Relaxed crystal structures

CdZrN2 (P3m1), relaxed in r2SCAN:
{"group": "P3m1", "cell": {"a": 3.347, "c": 5.73}, "sites": [["Cd", "1a", 0, 0, 0], ["Zr", "1b", "1/3", "2/3", 0.4585], ["N", "1a", 0, 0, 0.6257], ["N", "1c", "2/3", "1/3", 0.2335]]}

TmCuTe2 (P3m1), relaxed in r2SCAN:
{"group": "P3m1", "cell": {"a": 4.308, "c": 6.853}, "sites": [["Tm", "1a", 0, 0, 0], ["Cu", "1b", "1/3", "2/3", 0.3777], ["Te", "1b", "1/3", "2/3", 0.7581], ["Te", "1c", "2/3", "1/3", 0.2717]]}

LaAgTe2 (P3m1), relaxed in r2SCAN:
{"group": "P3m1", "cell": {"a": 4.677, "c": 7.27}, "sites": [["Ag", "1a", 0, 0, 0], ["La", "1b", "1/3", "2/3", 0.3818], ["Te", "1a", 0, 0, 0.614], ["Te", "1c", "2/3", "1/3", 0.1208]]}
